Relaxed structures from a DFT study of an adlayer of TiCp on Si-terminated TiSi(210) (axes b < c < a)

They can include metastable forms and reference structures, such as a clean host or a free molecule. Learned potentials proposed many of the starting structures, and made any amorphous part.

A slab (C50H50Si64Ti74, net moment 3.8 μB), relaxed in rev-vdW-DF2 with the first 72 atoms held:
238
Lattice="13.9654 0 0 -0.3216 13.9617 0 0 0 27.5" pbc="T T F"
Si 6.966 1.031 6
Si 13.211 1.752 6
Si 3.394 4.522 6
Si 9.639 5.242 6
Si -0.178 8.012 6
Si 6.067 8.733 6
Si 10.216 11.503 6
Si 2.496 12.223 6
Ti 4.547 0.161 6.142
Ti 8.825 2.804 6.142
Ti 0.975 3.652 6.142
Ti 5.253 6.295 6.142
Ti 11.369 7.142 6.142
Ti 1.682 9.785 6.142
Ti 7.797 10.633 6.142
Ti 12.075 13.275 6.142
Ti 1.365 0.478 6.636
Ti 5.644 3.121 6.636
Ti 11.759 3.969 6.636
Ti 2.072 6.612 6.636
Ti 8.187 7.459 6.636
Ti 12.466 10.102 6.636
Ti 4.616 10.95 6.636
Ti 8.894 13.593 6.636
Si 10.945 1.531 6.778
Si 3.225 2.251 6.778
Si 7.373 5.021 6.778
Si 13.618 5.742 6.778
Si 3.802 8.511 6.778
Si 10.047 9.232 6.778
Si 0.23 12.002 6.778
Si 6.475 12.723 6.778
Si 1.505 2.589 8.426
Si 7.75 3.309 8.426
Si 11.899 6.079 8.426
Si 4.179 6.8 8.426
Si 8.327 9.57 8.426
Si 0.607 10.29 8.426
Si 4.755 13.06 8.426
Si 11.001 13.781 8.426
Ti 6.936 0.871 8.568
Ti 13.052 1.719 8.568
Ti 3.365 4.362 8.568
Ti 9.48 5.209 8.568
Ti 13.758 7.852 8.568
Ti 5.908 8.7 8.568
Ti 10.186 11.343 8.568
Ti 2.336 12.19 8.568
Ti 3.755 1.188 9.062
Ti 9.87 2.036 9.062
Ti 0.183 4.679 9.062
Ti 6.298 5.526 9.062
Ti 10.577 8.169 9.062
Ti 2.727 9.017 9.062
Ti 7.005 11.66 9.062
Ti 13.12 12.507 9.062
Si 1.336 0.318 9.204
Si 5.484 3.088 9.204
Si 11.73 3.809 9.204
Si 1.913 6.579 9.204
Si 8.158 7.299 9.204
Si 12.306 10.069 9.204
Si 4.586 10.79 9.204
Si 8.735 13.559 9.204
Si 13.582 0.656 10.852
Si 5.862 1.377 10.852
Si 10.01 4.146 10.852
Si 2.29 4.867 10.852
Si 6.438 7.637 10.852
Si 12.683 8.357 10.852
Si 2.866 11.127 10.852
Si 9.112 11.848 10.852
Ti 1.486 2.424 10.988
Ti 7.599 3.245 11.04
Ti 11.847 5.917 11.014
Ti 3.999 6.798 10.984
Ti 8.307 9.4 10.989
Ti 0.452 10.228 11.029
Ti 4.714 12.896 11.017
Ti 10.83 13.767 10.994
Ti 7.994 0.127 11.542
Ti 12.24 2.754 11.531
Ti 4.412 3.59 11.492
Ti 8.695 6.232 11.491
Ti 0.842 7.112 11.517
Ti 5.092 9.732 11.516
Ti 11.232 10.555 11.522
Ti 1.555 13.219 11.521
Si 3.627 1.13 11.632
Si 0.026 4.654 11.585
Si 6.27 5.376 11.603
Si 10.433 8.107 11.638
Si 6.857 11.625 11.582
Si 13.091 12.355 11.596
Si 9.84 1.892 11.7
Si 2.675 8.887 11.683
Si 0.338 2.933 13.23
Si 4.499 5.667 13.181
Si 7.155 9.897 13.221
Si 11.342 12.641 13.208
Ti 12.54 8.36 13.334
Ti 13.517 0.47 13.434
Ti 5.737 1.415 13.405
Ti 10.031 3.998 13.377
Ti 2.071 4.863 13.391
Ti 2.866 10.998 13.363
Ti 8.923 11.787 13.39
Si 8.172 2.23 13.477
Si 10.812 6.476 13.461
Ti 6.323 7.459 13.451
Si 1.015 9.23 13.531
Si 3.698 13.474 13.458
Ti 2.502 1.778 13.789
Ti 12.946 5.135 13.779
Ti 9.32 8.743 13.829
Ti 13.639 11.374 13.843
Ti 5.817 12.106 13.768
Ti 6.752 4.329 13.859
Ti 3.25 7.746 13.912
Ti 10.424 0.749 13.981
Si 8.537 6.174 14.054
Si 1.443 13.178 14.13
Si 4.329 3.507 14.178
Si 0.701 6.965 14.178
Si 7.592 13.905 14.223
Si 4.937 9.724 14.306
Si 11.258 10.438 14.282
Si 12.129 2.735 14.372
H 3.098 1.194 15.607
Ti 4.82 5.917 15.607
Ti 11.83 12.734 15.615
Ti 0.534 3.041 15.682
H 6.259 4.725 15.664
H 9.825 8.157 15.689
Ti 7.24 10.009 15.669
H 0.305 0.732 15.828
Ti 13.282 9.269 15.775
H 6.964 7.733 15.87
H 10.19 4.292 15.967
H 4.865 0.599 16.101
H 9.942 0.983 16.097
C 2.247 1.754 16.081
Ti 7.534 1.902 16.107
H 2.57 8.042 16.098
C 8.953 8.733 16.109
H 3.676 12.317 16.2
H 12.627 1.219 16.343
Ti 7.532 5.861 16.356
H 11.953 6.567 16.367
C 10.702 0.233 16.459
C 3.325 7.358 16.53
H 5.222 8.472 16.471
Ti 0.618 12.799 16.526
C 1.067 1.07 16.642
H 6.568 12.847 16.564
C 9.44 4.526 16.73
C 7.776 8.066 16.688
H 10.073 10.549 16.72
C 5.661 0.745 16.826
H 3.406 3.513 16.773
H 2.119 10.198 16.755
C 2.55 2.869 16.937
H 2.117 5.502 16.902
H 0.607 6.634 16.852
C 12.468 7.337 16.936
C 9.222 9.908 16.908
H 9.053 12.461 16.9
C 11.988 0.61 17.047
C 8.266 3.743 17.022
C 2.92 12.278 16.982
C 3.015 6.079 17.103
C 4.595 7.768 17.104
C 9.999 12.962 17.088
C 6.42 13.81 17.052
C -0.101 7.382 17.176
C 2.099 11.147 17.287
C 9.533 5.642 17.603
H 10.301 6.407 17.601
C 11.888 8.46 17.579
H 10.835 8.695 17.64
C 5.815 1.842 17.716
C 0.552 1.99 17.678
C 7.266 9 17.702
C 12.206 13.373 17.722
H 5.164 2.71 17.772
Ti 12.351 2.658 17.809
C 4.121 5.625 17.84
C 5.172 6.601 17.757
C 11.081 12.46 17.826
H 3.357 0.336 17.932
C 1.545 3.023 17.884
C 0.188 8.543 17.93
C 8.233 10.06 17.871
C 2.585 13.312 17.891
Ti 5.143 9.776 18.046
C 7.567 0.403 18.063
C 7.65 4.458 18.12
C 12.925 9.213 18.178
H 1.179 8.832 18.266
H 4.194 4.677 18.371
H 6.05 6.605 18.403
C 1.257 11.509 18.379
H 11.095 11.515 18.366
H -0.038 1.59 18.535
C 6.986 1.617 18.484
C 8.427 5.598 18.48
H 13.005 13.397 18.471
H 8.167 13.938 18.451
H 1.472 3.818 18.624
H 6.717 4.189 18.612
H 6.691 8.603 18.569
H 8.15 10.873 18.591
C 1.568 12.84 18.748
H 12.773 10.122 18.752
H 0.542 10.88 18.89
H 9.583 3.304 18.998
H 7.394 2.266 19.25
H 11.516 5.189 19.252
H 8.218 6.315 19.274
C 10.593 3.14 19.356
C 11.615 4.128 19.468
H 3.816 12.074 19.519
H 1.104 13.408 19.553
H 10.612 0.939 19.741
H 2.572 9.669 19.718
C 11.13 1.895 19.752
C 4.283 11.125 19.759
C 12.787 3.484 19.947
C 3.63 9.859 19.858
C 12.482 2.102 20.129
C 5.656 10.935 20.058
H 6.415 11.715 20.075
H 13.736 3.966 20.17
C 4.604 8.893 20.209
H 4.428 7.827 20.343
C 5.849 9.561 20.355
H 13.159 1.342 20.514
H 6.793 9.098 20.636

A slab (C50H50Si64Ti74, net moment 5.4 μB), relaxed in rev-vdW-DF2 with the first 72 atoms held:
238
Lattice="13.9654 0 0 -0.3216 13.9617 0 0 0 27.5" pbc="T T F"
Si 6.966 1.031 6
Si 13.211 1.752 6
Si 3.394 4.522 6
Si 9.639 5.242 6
Si -0.178 8.012 6
Si 6.067 8.733 6
Si 10.216 11.503 6
Si 2.496 12.223 6
Ti 4.547 0.161 6.142
Ti 8.825 2.804 6.142
Ti 0.975 3.652 6.142
Ti 5.253 6.295 6.142
Ti 11.369 7.142 6.142
Ti 1.682 9.785 6.142
Ti 7.797 10.633 6.142
Ti 12.075 13.275 6.142
Ti 1.365 0.478 6.636
Ti 5.644 3.121 6.636
Ti 11.759 3.969 6.636
Ti 2.072 6.612 6.636
Ti 8.187 7.459 6.636
Ti 12.466 10.102 6.636
Ti 4.616 10.95 6.636
Ti 8.894 13.593 6.636
Si 10.945 1.531 6.778
Si 3.225 2.251 6.778
Si 7.373 5.021 6.778
Si 13.618 5.742 6.778
Si 3.802 8.511 6.778
Si 10.047 9.232 6.778
Si 0.23 12.002 6.778
Si 6.475 12.723 6.778
Si 1.505 2.589 8.426
Si 7.75 3.309 8.426
Si 11.899 6.079 8.426
Si 4.179 6.8 8.426
Si 8.327 9.57 8.426
Si 0.607 10.29 8.426
Si 4.755 13.06 8.426
Si 11.001 13.781 8.426
Ti 6.936 0.871 8.568
Ti 13.052 1.719 8.568
Ti 3.365 4.362 8.568
Ti 9.48 5.209 8.568
Ti 13.758 7.852 8.568
Ti 5.908 8.7 8.568
Ti 10.186 11.343 8.568
Ti 2.336 12.19 8.568
Ti 3.755 1.188 9.062
Ti 9.87 2.036 9.062
Ti 0.183 4.679 9.062
Ti 6.298 5.526 9.062
Ti 10.577 8.169 9.062
Ti 2.727 9.017 9.062
Ti 7.005 11.66 9.062
Ti 13.12 12.507 9.062
Si 1.336 0.318 9.204
Si 5.484 3.088 9.204
Si 11.73 3.809 9.204
Si 1.913 6.579 9.204
Si 8.158 7.299 9.204
Si 12.306 10.069 9.204
Si 4.586 10.79 9.204
Si 8.735 13.559 9.204
Si 13.582 0.656 10.852
Si 5.862 1.377 10.852
Si 10.01 4.146 10.852
Si 2.29 4.867 10.852
Si 6.438 7.637 10.852
Si 12.683 8.357 10.852
Si 2.866 11.127 10.852
Si 9.112 11.848 10.852
Ti 1.491 2.42 10.988
Ti 7.597 3.242 11.048
Ti 11.851 5.914 11.015
Ti 3.997 6.796 10.993
Ti 8.313 9.401 10.988
Ti 0.454 10.223 11.048
Ti 4.708 12.895 11.015
Ti 10.819 13.777 10.993
Ti 7.988 0.128 11.505
Ti 12.232 2.751 11.517
Ti 4.417 3.571 11.525
Ti 8.696 6.238 11.502
Ti 0.844 7.109 11.505
Ti 5.089 9.732 11.517
Ti 11.239 10.551 11.525
Ti 1.553 13.219 11.502
Si 3.624 1.128 11.638
Si 0.032 4.645 11.581
Si 6.263 5.379 11.584
Si 10.446 8.108 11.638
Si 6.854 11.626 11.582
Si 13.085 12.36 11.584
Si 9.814 1.905 11.698
Si 2.67 8.886 11.698
Si 0.331 2.917 13.217
Si 4.515 5.647 13.198
Si 7.152 9.898 13.217
Si 11.337 12.628 13.198
Ti 13.479 0.468 13.441
Ti 5.744 1.395 13.386
Ti 10.017 4.013 13.362
Ti 2.099 4.812 13.393
Ti 6.335 7.449 13.441
Ti 12.566 8.376 13.386
Ti 2.874 10.994 13.362
Ti 8.92 11.793 13.393
Si 10.831 6.489 13.46
Si 3.688 13.47 13.46
Si 8.172 2.244 13.618
Si 1.029 9.225 13.619
Ti 2.51 1.792 13.809
Ti 6.813 4.402 13.812
Ti 12.956 5.123 13.775
Ti 9.332 8.773 13.809
Ti 13.635 11.383 13.812
Ti 5.813 12.104 13.775
Ti 10.42 0.747 13.921
Ti 3.276 7.728 13.922
Si 8.565 6.22 14.084
Si 0.753 6.905 14.137
Si 1.421 13.2 14.084
Si 7.574 13.886 14.137
Si 12.094 2.731 14.324
Si 4.448 3.464 14.296
Si 4.95 9.712 14.325
Si 11.27 10.445 14.296
Ti 4.885 5.806 15.623
Ti 11.706 12.787 15.623
H 3.032 1.236 15.652
Ti 0.43 3.063 15.66
H 9.855 8.216 15.651
Ti 7.253 10.043 15.66
H 0.202 0.729 15.853
H 7.026 7.708 15.853
Ti 6.517 2.586 16.02
H 10.369 4.48 15.98
H 11.989 6.867 16.034
Ti 13.339 9.568 16.02
H 3.227 11.469 15.984
H 4.837 13.852 16.035
H 9.812 1.023 16.098
C 2.146 1.79 16.076
H 2.67 8.003 16.099
C 8.969 8.77 16.075
H 12.471 1.368 16.399
Ti 7.565 5.834 16.405
H 5.329 8.348 16.398
Ti 0.421 12.817 16.405
C 10.556 0.314 16.515
C 3.414 7.294 16.515
C 0.991 1.091 16.66
H 3.233 3.627 16.693
C 7.814 8.071 16.66
H 10.057 10.607 16.693
C 5.629 0.53 16.779
H 8.481 2.832 16.835
C 9.645 4.701 16.768
H 0.593 6.773 16.79
C 12.456 7.51 16.778
H 1.34 9.817 16.833
C 2.502 11.687 16.771
H 7.407 13.746 16.786
C 2.393 2.97 16.875
C 9.216 9.95 16.875
H 2.133 5.522 16.978
H 8.953 12.503 16.978
C 11.844 0.703 17.068
C 8.528 3.891 17.143
C 3.068 6.052 17.14
C 4.702 7.684 17.069
C 1.385 10.875 17.144
C 9.888 13.033 17.14
C 6.99 0.472 17.18
C -0.149 7.457 17.182
H 10.377 6.648 17.548
C 4.999 1.53 17.567
H 3.951 1.787 17.579
C 9.664 5.836 17.601
C 11.821 8.507 17.565
H 10.772 8.76 17.575
C 2.517 12.822 17.606
H 3.229 13.635 17.555
C 0.464 2.014 17.677
C 5.269 6.504 17.731
C 7.288 8.994 17.677
C 12.089 13.485 17.731
C 1.406 3.096 17.846
C 8.229 10.075 17.846
Ti 12.297 2.745 17.9
C 4.173 5.566 17.857
Ti 5.155 9.726 17.899
C 10.993 12.548 17.857
C 7.192 1.421 18.207
C 0.047 8.408 18.209
C 7.904 4.529 18.27
C 0.759 11.511 18.271
C 5.964 2.085 18.436
H 4.222 4.618 18.389
H 6.113 6.531 18.425
C 12.782 9.067 18.435
H 11.042 11.6 18.39
H 12.932 13.512 18.425
H 13.843 1.617 18.537
C 8.598 5.738 18.525
H 6.701 8.597 18.537
C 1.45 12.72 18.528
H 1.31 3.907 18.565
H 8.133 10.886 18.565
H 8.134 1.608 18.717
H 0.988 8.599 18.721
H 7.053 4.171 18.831
H -0.092 11.15 18.83
H 5.754 2.831 19.198
H 12.568 9.813 19.196
H 9.611 3.466 19.267
H 8.357 6.471 19.293
H 2.47 10.451 19.265
H 1.206 13.451 19.297
H 11.606 5.284 19.42
H 4.468 12.267 19.418
C 10.636 3.259 19.547
C 3.495 10.242 19.545
C 11.689 4.218 19.617
C 4.549 11.201 19.615
H 10.607 1.052 19.903
C 11.154 1.993 19.896
H 3.463 8.036 19.902
C 4.011 8.976 19.896
C 12.862 3.534 20.029
C 5.721 10.515 20.028
C 12.528 2.158 20.207
H 13.834 3.984 20.217
C 5.385 9.14 20.206
H 6.694 10.964 20.216
H 13.202 1.374 20.549
H 6.058 8.355 20.549

A slab (C50H50Si64Ti74, net moment 0.8 μB), relaxed in rev-vdW-DF2 with the first 72 atoms held:
238
Lattice="13.9654 0 0 -0.3216 13.9617 0 0 0 27.5" pbc="T T F"
Si 6.966 1.031 6
Si 13.211 1.752 6
Si 3.394 4.522 6
Si 9.639 5.242 6
Si -0.178 8.012 6
Si 6.067 8.733 6
Si 10.216 11.503 6
Si 2.496 12.223 6
Ti 4.547 0.161 6.142
Ti 8.825 2.804 6.142
Ti 0.975 3.652 6.142
Ti 5.253 6.295 6.142
Ti 11.369 7.142 6.142
Ti 1.682 9.785 6.142
Ti 7.797 10.633 6.142
Ti 12.075 13.275 6.142
Ti 1.365 0.478 6.636
Ti 5.644 3.121 6.636
Ti 11.759 3.969 6.636
Ti 2.072 6.612 6.636
Ti 8.187 7.459 6.636
Ti 12.466 10.102 6.636
Ti 4.616 10.95 6.636
Ti 8.894 13.593 6.636
Si 10.945 1.531 6.778
Si 3.225 2.251 6.778
Si 7.373 5.021 6.778
Si 13.618 5.742 6.778
Si 3.802 8.511 6.778
Si 10.047 9.232 6.778
Si 0.23 12.002 6.778
Si 6.475 12.723 6.778
Si 1.505 2.589 8.426
Si 7.75 3.309 8.426
Si 11.899 6.079 8.426
Si 4.179 6.8 8.426
Si 8.327 9.57 8.426
Si 0.607 10.29 8.426
Si 4.755 13.06 8.426
Si 11.001 13.781 8.426
Ti 6.936 0.871 8.568
Ti 13.052 1.719 8.568
Ti 3.365 4.362 8.568
Ti 9.48 5.209 8.568
Ti 13.758 7.852 8.568
Ti 5.908 8.7 8.568
Ti 10.186 11.343 8.568
Ti 2.336 12.19 8.568
Ti 3.755 1.188 9.062
Ti 9.87 2.036 9.062
Ti 0.183 4.679 9.062
Ti 6.298 5.526 9.062
Ti 10.577 8.169 9.062
Ti 2.727 9.017 9.062
Ti 7.005 11.66 9.062
Ti 13.12 12.507 9.062
Si 1.336 0.318 9.204
Si 5.484 3.088 9.204
Si 11.73 3.809 9.204
Si 1.913 6.579 9.204
Si 8.158 7.299 9.204
Si 12.306 10.069 9.204
Si 4.586 10.79 9.204
Si 8.735 13.559 9.204
Si 13.582 0.656 10.852
Si 5.862 1.377 10.852
Si 10.01 4.146 10.852
Si 2.29 4.867 10.852
Si 6.438 7.637 10.852
Si 12.683 8.357 10.852
Si 2.866 11.127 10.852
Si 9.112 11.848 10.852
Ti 1.489 2.414 11.019
Ti 7.581 3.286 10.997
Ti 4.022 6.744 11.019
Ti 8.311 9.395 11.019
Ti 0.438 10.267 10.997
Ti 10.844 13.725 11.019
Ti 11.859 5.914 11.074
Ti 4.716 12.895 11.074
Ti 12.273 2.738 11.486
Ti 4.405 3.599 11.538
Ti 8.703 6.241 11.466
Ti 5.129 9.719 11.486
Ti 11.227 10.58 11.538
Ti 1.56 13.222 11.466
Ti 7.981 0.08 11.555
Si 9.834 1.888 11.576
Si 0.049 4.613 11.627
Si 6.25 5.385 11.64
Ti 0.837 7.06 11.555
Si 2.691 8.869 11.576
Si 6.87 11.594 11.627
Si 13.072 12.366 11.64
Si 3.633 1.116 11.683
Si 10.455 8.096 11.682
Ti 13.521 0.542 13.332
Si 8.17 2.169 13.252
Ti 2.137 4.868 13.326
Ti 6.378 7.522 13.332
Si 1.026 9.15 13.253
Ti 8.959 11.849 13.326
Ti 5.732 1.424 13.404
Si 0.419 2.961 13.443
Ti 9.979 4.013 13.384
Si 4.591 5.705 13.438
Ti 12.554 8.405 13.404
Si 7.24 9.941 13.443
Ti 2.835 10.993 13.384
Si 11.412 12.686 13.438
Si 10.854 6.478 13.7
Si 3.709 13.459 13.7
Ti 10.413 0.855 13.75
Ti 6.854 4.22 13.838
Ti 12.994 5.159 13.834
Ti 3.27 7.836 13.75
Ti 13.676 11.2 13.838
Ti 5.85 12.14 13.834
Ti 2.56 1.69 13.915
Ti 9.382 8.671 13.914
Si 8.456 6.207 13.997
Si 1.312 13.187 13.997
Si 12.113 2.696 14.111
Si 4.97 9.677 14.111
Si 4.325 3.512 14.267
Si 11.147 10.493 14.267
Si 0.849 6.932 14.442
Si 7.67 13.913 14.442
Ti 8.568 2.4 15.7
H 2.029 2.695 15.694
H 6.598 4.854 15.729
Ti 3.127 6.004 15.699
Ti 1.424 9.38 15.7
H 8.848 9.675 15.693
H 13.418 11.833 15.73
Ti 9.949 12.986 15.699
H 9.425 4.412 15.758
H 2.28 11.393 15.759
Ti 12.452 6.797 15.924
Ti 5.306 13.778 15.923
H 13.918 1.078 16.189
H 11.614 3.941 16.248
C 7.305 4.107 16.177
H 6.775 8.055 16.189
H 4.468 10.922 16.247
C 0.16 11.087 16.178
H 11.402 1.385 16.287
Ti 9.525 6.611 16.256
H 4.261 8.365 16.287
Ti 2.38 13.591 16.256
C 2.041 1.816 16.386
C 8.863 8.796 16.385
H 0.282 4.282 16.699
C 8.67 4.476 16.66
H 5.963 6.302 16.666
H 7.102 11.263 16.696
C 1.525 11.456 16.661
H 12.784 13.284 16.664
C 0.88 1.067 16.755
C 7.703 8.047 16.755
H 5.771 2.694 16.978
C 12.052 4.66 16.96
H 12.593 9.673 16.979
C 4.907 11.641 16.958
C 11.29 0.575 17.051
C 6.775 3.103 17.063
C 13.451 4.913 17.093
C 4.973 6.383 17.09
C 4.148 7.555 17.05
C 13.596 10.082 17.064
C 6.306 11.894 17.09
C 11.794 13.364 17.09
C 3.017 1.629 17.423
C 9.839 8.611 17.422
H 3.977 2.131 17.481
H 10.798 9.114 17.479
C 11.339 5.778 17.559
C 4.194 12.758 17.559
C 10.026 0.208 17.683
H 9.117 0.804 17.71
C 8.991 3.437 17.698
C 2.884 7.189 17.683
H 1.975 7.785 17.708
C 1.847 10.417 17.698
C 4.274 5.353 17.753
C 11.096 12.334 17.752
H 4.654 4.353 17.941
H 10.295 5.689 17.931
C 13.61 6.076 17.889
H 11.476 11.334 17.938
H 3.151 12.669 17.931
C 6.465 13.057 17.886
C 1.158 0.375 17.955
C 7.765 2.701 17.956
C 7.982 7.355 17.956
C 0.621 9.681 17.957
C 2.994 5.831 18.112
C 9.816 12.811 18.111
Ti 11.113 2.534 18.228
H 0.585 6.501 18.207
C 12.335 6.611 18.193
Ti 3.968 9.513 18.228
H 7.407 13.482 18.204
C 5.191 13.592 18.192
C 2.456 0.752 18.385
C 9.28 7.734 18.385
H 7.326 6.655 18.468
H 0.18 13.637 18.467
H 9.595 3.737 18.607
H 2.232 5.25 18.627
H 2.451 10.717 18.607
H 9.054 12.23 18.627
H 7.649 1.936 18.725
H 0.506 8.916 18.726
H 5.317 0.5 18.816
H 12.139 7.481 18.817
H 0.062 2.481 19.13
H 6.884 9.461 19.128
H 2.941 0.397 19.293
H 9.766 7.379 19.292
C 13.036 2.472 19.576
C 5.893 9.452 19.575
H 12.52 0.287 19.653
H 5.376 7.267 19.652
C 12.249 1.32 19.854
H 12.595 4.648 19.86
C 5.105 8.3 19.853
H 5.452 11.628 19.858
C 12.285 3.612 19.972
C 5.142 10.592 19.97
C 11.011 1.751 20.416
C 3.869 8.731 20.416
C 11.042 3.169 20.495
C 3.899 10.149 20.494
H 10.195 1.105 20.732
H 3.052 8.086 20.733
H 10.251 3.805 20.888
H 3.108 10.786 20.888
